Relaxed crystal structures

TlInP2 (I-42d), relaxed in r2SCAN+rVV10:
{"group": "I-42d", "cell": {"a": 5.95, "c": 11.902}, "sites": [["Tl", "4a", 0, 0, 0], ["In", "4b", 0, 0, 0.5], ["P", "8d", 0.2579, 0.25, 0.125]]}

In4SbP3 (I-42m), relaxed in r2SCAN+rVV10:
{"group": "I-42m", "cell": {"a": 6.049, "c": 12.06}, "sites": [["Sb", "2a", 0, 0, 0], ["P", "2b", 0, 0, 0.5], ["P", "4d", 0, 0.5, 0.25], ["In", "8i", 0.2661, 0.2661, 0.1311]]}

BaIn2P2 (P63/mmc), relaxed in r2SCAN+rVV10:
{"group": "P6_3/mmc", "cell": {"a": 4.179, "c": 18.343}, "sites": [["Ba", "2a", 0, 0, 0], ["In", "4f", "2/3", "1/3", 0.3258], ["P", "4f", "1/3", "2/3", 0.3852]]}

TlIn7P8 (Fmm2), relaxed in r2SCAN+rVV10:
{"group": "Fmm2", "cell": {"a": 8.345, "b": 16.691, "c": 11.8}, "sites": [["Tl", "4a", 0, 0, 0], ["In", "4a", 0, 0, 0.5005], ["In", "8c", 0, 0.2511, 0.0001], ["In", "16e", 0.2501, 0.1256, 0.2502], ["P", "8c", 0, 0.1275, 0.1265], ["P", "8c", 0, 0.1245, 0.6255], ["P", "8b", 0.25, 0.25, 0.3757], ["P", "8d", 0.254, 0, 0.8728]]}

TlIn7P8 (P3m1), relaxed in r2SCAN+rVV10:
{"group": "P3m1", "cell": {"a": 8.331, "c": 6.841}, "sites": [["Tl", "1a", 0, 0, 0], ["In", "3d", 0.5003, 0.4997, -0.0005], ["In", "1c", "2/3", "1/3", 0.4995], ["In", "3d", 0.1674, 0.8326, 0.4988], ["P", "1a", 0, 0, 0.3806], ["P", "3d", 0.5003, 0.4997, 0.373], ["P", "1c", "2/3", "1/3", 0.8735], ["P", "3d", 0.1691, 0.8309, 0.872]]}

TlIn7P8 (R3m), relaxed in r2SCAN+rVV10:
{"group": "R3m", "cell": {"a": 8.371, "c": 20.5}, "sites": [["P", "3a", 0, 0, -0.004], ["Tl", "3a", 0, 0, 0.1236], ["In", "9b", 0.5004, 0.4996, -0.0041], ["In", "3a", 0, 0, 0.4959], ["In", "9b", 0.8225, 0.1775, 0.1657], ["P", "9b", 0.499, 0.501, 0.1202], ["P", "3a", 0, 0, 0.6204], ["P", "9b", 0.151, 0.849, 0.9578]]}

TlIn7P8 (P-42m), relaxed in r2SCAN+rVV10:
{"group": "P-42m", "cell": {"a": 5.902, "c": 11.797}, "sites": [["Tl", "1a", 0, 0, 0], ["In", "1d", 0.5, 0.5, 0], ["In", "1c", 0, 0, 0.5], ["In", "1b", 0.5, 0.5, 0.5], ["In", "4m", 0, 0.5, 0.2513], ["P", "4n", 0.2537, 0.2537, 0.1274], ["P", "4n", 0.2497, 0.2497, 0.6243]]}
